Relaxed structures: C2/m Ni3Sn4(001) on I4/mmm TaNi2(112)

3 cells of Ni3Sn4(001) on 4 of TaNi2(112), with [130] along [1-10]; the film is strained by +4.7% and +3.4% in the plane and −2.9% along its normal. The learned potential PET-MAD placed the film on the substrate, for up to three pairs of terminations. DFT then relaxed up to 6 Å on each side of the interface, with the rest of the substrate held and the rest of the film rigid, and the same atoms of each slab alone.

The interface (75 Ni, 36 Sn and 24 Ta atoms), relaxed in r2SCAN+rVV10:
135
Lattice="8.8666 0 0 0 8.9776 0 0 0 38.4" pbc="T T F"
Ni 4.424 4.209 6.941
Ni 8.857 4.209 6.941
Ni 4.424 8.698 6.941
Ni 8.857 8.698 6.941
Ta 2.209 1.017 7.366
Ta 6.643 1.017 7.366
Ta 2.209 5.506 7.366
Ta 6.643 5.506 7.366
Ni 4.427 2.038 8.069
Ni 8.86 2.038 8.069
Ni 4.427 6.527 8.069
Ni 8.86 6.527 8.069
Ni 2.211 3.302 8.462
Ni 6.645 3.302 8.462
Ni 2.211 7.791 8.462
Ni 6.645 7.791 8.462
Ta 4.429 4.335 9.288
Ta 8.862 4.335 9.288
Ta 4.429 8.824 9.288
Ta 8.862 8.824 9.288
Ni 2.212 1.068 9.802
Ni 6.646 1.068 9.802
Ni 2.212 5.557 9.802
Ni 6.646 5.557 9.802
Ni 4.431 2.11 10.611
Ni 8.864 2.11 10.611
Ni 4.431 6.599 10.611
Ni 8.864 6.599 10.611
Ta 2.216 3.286 11.173
Ta 6.649 3.286 11.173
Ta 2.216 7.775 11.173
Ta 6.649 7.775 11.173
Ni 4.432 4.385 11.857
Ni 8.865 4.385 11.857
Ni 4.432 8.874 11.857
Ni 8.865 8.874 11.857
Ni 2.215 1.084 12.399
Ni 6.651 1.094 12.367
Ni 2.213 5.574 12.378
Ni 6.644 5.559 12.443
Ta 0.007 2.17 13.15
Ta 4.425 2.182 13.129
Ta 8.841 6.632 13.135
Ta 4.441 6.656 13.135
Ni 6.66 7.85 13.638
Ni 2.216 3.353 13.683
Ni 6.653 3.377 13.684
Ni 2.193 7.843 13.682
Ni 4.429 8.908 14.45
Ni 4.445 4.415 14.482
Ni 8.855 8.873 14.53
Ni 8.851 4.324 14.559
Ta 6.672 1.144 14.926
Ta 2.185 1.135 15.015
Ta 2.212 5.582 14.968
Ta 6.623 5.589 15.128
Ni 4.356 2.238 15.71
Ni 0.068 6.637 15.681
Ni 4.375 6.66 15.682
Ni 8.863 2.08 15.94
Ni 6.595 7.923 16.068
Ni 2.124 3.457 16.226
Ni 2.312 7.973 16.197
Ni 6.596 3.363 16.255
Ta 4.556 0.102 16.922
Ta 0.054 8.702 17.048
Ta 4.337 4.408 17.084
Ta 8.758 4.453 17.058
Ni 6.86 1.098 17.36
Ni 2.267 5.836 17.413
Ni 2.233 1.221 17.564
Ni 7.579 6.586 17.713
Ni 4.893 6.863 17.973
Ni 1.95 3.83 18.716
Sn 0.041 2.074 18.799
Ni 6.317 2.785 18.767
Sn 2.775 7.951 18.939
Sn 6.172 5.147 19.203
Sn 3.9 2.337 19.264
Sn 6.576 8.479 19.311
Sn 0.545 5.969 19.451
Ni 1.934 1.028 20.299
Ni 8.051 3.935 20.396
Ni 4.826 6.976 20.469
Sn 3.151 5.081 21.033
Sn 6.245 2.232 21.269
Sn 0.241 8.357 21.281
Sn 0.951 2.882 21.883
Ni 6.509 8.596 21.922
Sn 3.8 8.894 21.869
Ni 3.598 2.574 21.951
Ni 0.601 5.633 21.988
Sn 6.782 5.879 21.994
Ni 5.359 1.423 23.56
Ni 2.404 4.416 23.56
Ni 8.315 7.409 23.56
Sn 8.057 1.154 23.67
Sn 5.101 4.146 23.67
Sn 2.146 7.139 23.67
Sn 2.724 1.746 24.287
Sn 8.635 4.738 24.287
Sn 5.679 7.731 24.287
Ni 1.025 0.009 25.208
Ni 6.936 3.002 25.208
Ni 3.981 5.994 25.208
Sn 5.238 1.26 26.128
Sn 2.282 4.252 26.128
Sn 8.193 7.245 26.128
Sn 8.777 1.856 26.74
Sn 5.821 4.849 26.74
Sn 2.865 7.841 26.74
Ni 2.605 1.585 26.856
Ni 8.516 4.578 26.856
Ni 5.561 7.571 26.856
Ni 4.4 0.408 28.435
Ni 1.444 3.401 28.435
Ni 7.355 6.393 28.435
Sn 7.054 0.098 28.608
Sn 4.098 3.091 28.608
Sn 1.143 6.083 28.608
Sn 1.76 0.733 29.091
Sn 7.671 3.726 29.091
Sn 4.716 6.718 29.091
Ni 5.928 1.959 30.148
Ni 2.973 4.951 30.148
Ni 0.018 7.944 30.148
Sn 4.249 0.24 31.124
Sn 1.293 3.232 31.124
Sn 7.205 6.225 31.124
Ni 1.61 0.571 31.499
Sn 7.915 0.982 31.525
Ni 7.521 3.564 31.499
Sn 4.96 3.974 31.525
Ni 4.565 6.556 31.499
Sn 2.004 6.967 31.525

The strained slab of C2/m Ni3Sn4(001) alone (27 Ni and 36 Sn atoms), relaxed in r2SCAN+rVV10:
63
Lattice="8.8666 0 0 0 8.9776 0 0 0 25.6" pbc="T T F"
Sn 8.847 2.157 6.485
Ni 6.337 2.494 6.49
Sn 5.997 5.028 6.481
Sn 0.763 5.823 6.648
Sn 2.947 8.054 6.652
Sn 3.842 2.469 6.808
Sn 6.308 8.957 6.814
Ni 1.761 3.677 7.425
Ni 7.493 6.842 7.408
Ni 1.941 1.132 7.9
Ni 4.984 7.029 7.9
Ni 7.968 4.148 7.989
Sn 3.239 5.336 8.665
Sn 0.273 8.328 8.658
Sn 6.248 2.404 8.933
Sn 3.853 8.967 9.434
Ni 3.546 2.716 9.514
Ni 0.646 5.713 9.499
Ni 6.554 8.649 9.514
Sn 0.827 2.938 9.588
Sn 6.768 5.903 9.58
Ni 5.348 1.494 11.132
Ni 2.393 4.486 11.132
Ni 8.304 7.479 11.132
Sn 8.046 1.224 11.242
Sn 5.09 4.216 11.242
Sn 2.135 7.209 11.242
Sn 2.713 1.816 11.859
Sn 8.624 4.809 11.859
Sn 5.668 7.801 11.859
Ni 1.014 0.079 12.78
Ni 6.925 3.072 12.78
Ni 3.969 6.064 12.78
Sn 5.227 1.33 13.699
Sn 2.271 4.322 13.699
Sn 8.182 7.315 13.699
Sn 8.765 1.927 14.312
Sn 5.81 4.919 14.312
Sn 2.854 7.912 14.312
Ni 2.594 1.656 14.428
Ni 8.505 4.648 14.428
Ni 5.55 7.641 14.428
Ni 4.388 0.479 16.007
Ni 1.433 3.471 16.007
Ni 7.344 6.464 16.007
Sn 7.042 0.168 16.18
Sn 4.087 3.161 16.18
Sn 1.131 6.153 16.18
Sn 1.749 0.803 16.663
Sn 7.66 3.796 16.663
Sn 4.704 6.788 16.663
Ni 5.917 2.029 17.719
Ni 2.962 5.022 17.719
Ni 0.006 8.014 17.719
Sn 4.238 0.31 18.697
Sn 1.282 3.303 18.697
Sn 7.193 6.295 18.697
Ni 1.598 0.641 19.071
Sn 7.904 1.052 19.097
Ni 7.51 3.634 19.071
Sn 4.948 4.045 19.097
Ni 4.554 6.626 19.071
Sn 1.993 7.037 19.097

The interface (75 Ni, 36 Sn and 24 Ta atoms), relaxed in r2SCAN+rVV10:
135
Lattice="8.8666 0 0 0 8.9776 0 0 0 38.4" pbc="T T F"
Ta 4.43 2.094 6.901
Ta 8.863 2.094 6.901
Ta 4.43 6.582 6.901
Ta 8.863 6.582 6.901
Ni 2.213 3.115 7.435
Ni 6.646 3.115 7.435
Ni 2.213 7.604 7.435
Ni 6.646 7.604 7.435
Ni 4.43 4.336 7.975
Ni 8.863 4.336 7.975
Ni 4.43 8.825 7.975
Ni 8.863 8.825 7.975
Ta 2.212 0.96 8.639
Ta 6.646 0.96 8.639
Ta 2.212 5.449 8.639
Ta 6.646 5.449 8.639
Ni 4.422 2.11 9.311
Ni 8.855 2.11 9.311
Ni 4.422 6.599 9.311
Ni 8.855 6.599 9.311
Ni 2.206 3.237 9.974
Ni 6.64 3.237 9.974
Ni 2.206 7.726 9.974
Ni 6.64 7.726 9.974
Ta 4.43 4.371 10.614
Ta 8.864 4.371 10.614
Ta 4.43 8.86 10.614
Ta 8.864 8.86 10.614
Ni 2.218 1.016 11.215
Ni 6.652 1.016 11.215
Ni 2.218 5.504 11.215
Ni 6.652 5.504 11.215
Ni 0.003 2.148 11.89
Ni 4.437 2.148 11.89
Ni 0.003 6.637 11.89
Ni 4.437 6.637 11.89
Ta 6.67 3.28 12.527
Ta 2.207 7.754 12.547
Ta 6.659 7.779 12.537
Ta 2.214 3.263 12.57
Ni 4.497 4.444 13.073
Ni 4.398 8.92 13.124
Ni 0.041 4.42 13.158
Ni 8.835 8.906 13.178
Ni 6.702 5.566 13.824
Ni 2.161 0.988 13.924
Ni 6.599 1.048 13.863
Ni 2.285 5.479 13.878
Ta 4.392 2.207 14.401
Ta 4.467 6.728 14.425
Ta 8.847 2.187 14.489
Ta 0.053 6.673 14.482
Ni 6.526 3.355 15.032
Ni 2.324 7.735 15.147
Ni 6.789 7.834 15.112
Ni 2.166 3.222 15.227
Ni 4.283 4.544 15.483
Ni 4.658 0.05 15.633
Ni 8.746 4.48 15.696
Ni 0.163 8.964 15.782
Ta 6.477 5.625 16.373
Ta 2.46 0.936 16.533
Ta 6.74 1.196 16.451
Ta 2.134 5.462 16.465
Ni 4.516 2.422 16.823
Ni 0.394 2.3 16.905
Ni 8.605 6.754 16.932
Ni 4.149 7.021 16.919
Ni 7.125 3.519 17.384
Ni 1.768 7.747 17.527
Ni 6.625 7.933 17.605
Ni 4.526 4.521 17.819
Ni 4.764 0.395 18.104
Sn 8.681 0.186 18.533
Sn 2.378 3.192 18.636
Ni 2.686 5.867 18.894
Ni 8.605 2.878 19.051
Sn 8.857 5.484 19.138
Sn 5.28 6.453 19.136
Sn 5.786 2.632 19.29
Sn 2.868 8.595 19.539
Ni 7.329 7.402 20.199
Ni 1.259 1.434 20.375
Ni 4.177 4.393 20.372
Sn 5.509 0.172 21.101
Sn 8.389 3.117 21.407
Sn 2.422 6.066 21.356
Sn 3.086 2.539 21.835
Sn 0.121 8.529 21.82
Ni 5.734 2.799 21.924
Sn 6.053 5.511 21.884
Ni 8.67 5.843 21.92
Ni 2.808 8.829 22.029
Ni 4.582 0.995 23.564
Ni 7.538 3.988 23.564
Ni 1.627 6.98 23.564
Sn 7.28 1.265 23.674
Sn 1.369 4.257 23.674
Sn 4.324 7.25 23.674
Sn 1.947 0.673 24.291
Sn 4.902 3.665 24.291
Sn 7.858 6.658 24.291
Ni 0.248 2.409 25.211
Ni 3.203 5.402 25.211
Ni 6.159 8.395 25.211
Sn 4.461 1.159 26.131
Sn 7.416 4.152 26.131
Sn 1.505 7.144 26.131
Sn 7.999 0.562 26.744
Sn 2.088 3.555 26.744
Sn 5.044 6.547 26.744
Ni 1.828 0.833 26.86
Ni 4.784 3.826 26.86
Ni 7.739 6.818 26.86
Ni 3.623 2.01 28.439
Ni 6.578 5.003 28.439
Ni 0.667 7.995 28.439
Sn 6.277 2.321 28.611
Sn 0.365 5.313 28.611
Sn 3.321 8.306 28.611
Sn 0.983 1.685 29.094
Sn 3.938 4.678 29.094
Sn 6.894 7.67 29.094
Ni 5.151 0.46 30.151
Ni 8.107 3.452 30.151
Ni 2.196 6.445 30.151
Sn 3.472 2.179 31.128
Sn 6.427 5.171 31.128
Sn 0.516 8.164 31.128
Sn 7.138 1.437 31.529
Ni 0.833 1.847 31.502
Sn 1.227 4.429 31.529
Ni 3.788 4.84 31.502
Sn 4.182 7.422 31.529
Ni 6.744 7.832 31.502

The interface (75 Ni, 36 Sn and 24 Ta atoms), relaxed in r2SCAN+rVV10:
135
Lattice="8.8666 0 0 0 8.9776 0 0 0 38.4" pbc="T T F"
Ni 2.2 3.184 6.773
Ni 6.633 3.184 6.773
Ni 2.2 7.673 6.773
Ni 6.633 7.673 6.773
Ni 4.425 4.34 7.169
Ni 8.858 4.34 7.169
Ni 4.425 8.829 7.169
Ni 8.858 8.829 7.169
Ta 2.213 0.967 7.821
Ta 6.647 0.967 7.821
Ta 2.213 5.456 7.821
Ta 6.647 5.456 7.821
Ni 0 2.174 8.182
Ni 4.433 2.174 8.182
Ni 0 6.663 8.182
Ni 4.433 6.663 8.182
Ni 2.218 3.153 9.172
Ni 6.651 3.153 9.172
Ni 2.218 7.641 9.172
Ni 6.651 7.641 9.172
Ta 4.432 4.381 9.614
Ta 8.865 4.381 9.614
Ta 4.432 8.87 9.614
Ta 8.865 8.87 9.614
Ni 2.212 0.949 10.353
Ni 6.645 0.949 10.353
Ni 2.212 5.438 10.353
Ni 6.645 5.438 10.353
Ni 4.43 2.163 10.856
Ni 8.863 2.163 10.856
Ni 4.43 6.652 10.856
Ni 8.863 6.652 10.856
Ta 2.216 3.261 11.616
Ta 6.649 3.261 11.616
Ta 2.216 7.75 11.616
Ta 6.649 7.75 11.616
Ni 0.005 4.419 12.207
Ni 4.443 4.419 12.192
Ni 4.422 8.911 12.206
Ni 8.858 8.908 12.2
Ni 2.206 1.02 12.929
Ni 6.632 1.033 12.924
Ni 2.227 5.513 12.932
Ni 6.67 5.515 12.933
Ta 4.417 2.182 13.508
Ta 8.86 2.166 13.482
Ta 0.009 6.661 13.512
Ta 4.451 6.653 13.469
Ni 6.623 3.324 14.113
Ni 6.661 7.793 14.108
Ni 2.167 3.289 14.182
Ni 2.262 7.782 14.195
Ni 4.42 4.404 14.819
Ni 8.808 4.435 14.815
Ni 0 8.873 14.845
Ni 4.476 8.933 14.813
Ta 6.653 1.127 15.439
Ta 2.27 1.069 15.477
Ta 2.202 5.583 15.463
Ta 6.658 5.593 15.489
Ni 0.073 2.192 16.028
Ni 4.38 6.705 16.003
Ni 4.457 2.15 16.187
Ni 0.051 6.631 16.178
Ni 6.807 7.954 16.489
Ni 2.329 3.428 16.619
Ni 6.7 3.389 16.561
Ni 2.195 7.884 16.692
Ta 4.514 4.508 17.348
Ta 0.015 0.08 17.366
Ta 0.053 4.234 17.391
Ta 4.466 8.74 17.41
Ni 5.733 6.582 18
Ni 1.793 1.587 18.17
Sn 5.348 2.139 18.727
Ni 6.709 8.944 18.73
Ni 6.919 4.254 18.809
Sn 8.132 6.676 18.766
Sn 2.229 4.384 19.139
Sn 2.318 8.164 19.316
Sn 8.332 1.977 19.556
Sn 5.102 5.525 20.068
Ni 1.041 6.307 20.54
Ni 4.008 3.321 20.593
Sn 5.003 8.358 20.68
Sn 2.158 1.643 21.237
Sn 8.085 4.571 21.291
Ni 2.664 8.034 22.012
Sn 8.823 8.211 22.018
Ni 8.522 1.951 22.138
Sn 5.849 2.229 22.063
Sn 2.831 5.265 22.141
Ni 5.588 4.872 22.321
Ni 1.406 0.747 23.712
Ni 7.317 3.739 23.712
Ni 4.362 6.732 23.712
Sn 4.104 0.477 23.821
Sn 1.148 3.469 23.821
Sn 7.059 6.462 23.821
Sn 7.637 1.069 24.438
Sn 4.682 4.061 24.438
Sn 1.726 7.054 24.438
Ni 2.983 2.325 25.359
Ni 0.027 5.317 25.359
Ni 5.939 8.31 25.359
Sn 1.285 0.583 26.279
Sn 7.196 3.575 26.279
Sn 4.24 6.568 26.279
Sn 4.823 1.18 26.891
Sn 1.868 4.172 26.891
Sn 7.779 7.165 26.891
Ni 7.519 0.909 27.007
Ni 4.563 3.901 27.007
Ni 1.608 6.894 27.007
Ni 6.358 2.724 28.586
Ni 3.402 5.717 28.586
Ni 0.447 8.709 28.586
Sn 0.145 2.414 28.759
Sn 6.056 5.406 28.759
Sn 3.101 8.399 28.759
Sn 6.674 0.056 29.242
Sn 3.718 3.049 29.242
Sn 0.763 6.041 29.242
Ni 1.976 1.282 30.299
Ni 7.887 4.275 30.299
Ni 4.931 7.267 30.299
Sn 6.207 2.556 31.276
Sn 3.252 5.548 31.276
Sn 0.296 8.541 31.276
Ni 3.568 2.887 31.65
Ni 0.612 5.879 31.65
Ni 6.523 8.872 31.65
Sn 3.962 0.305 31.676
Sn 1.006 3.298 31.676
Sn 6.918 6.29 31.676
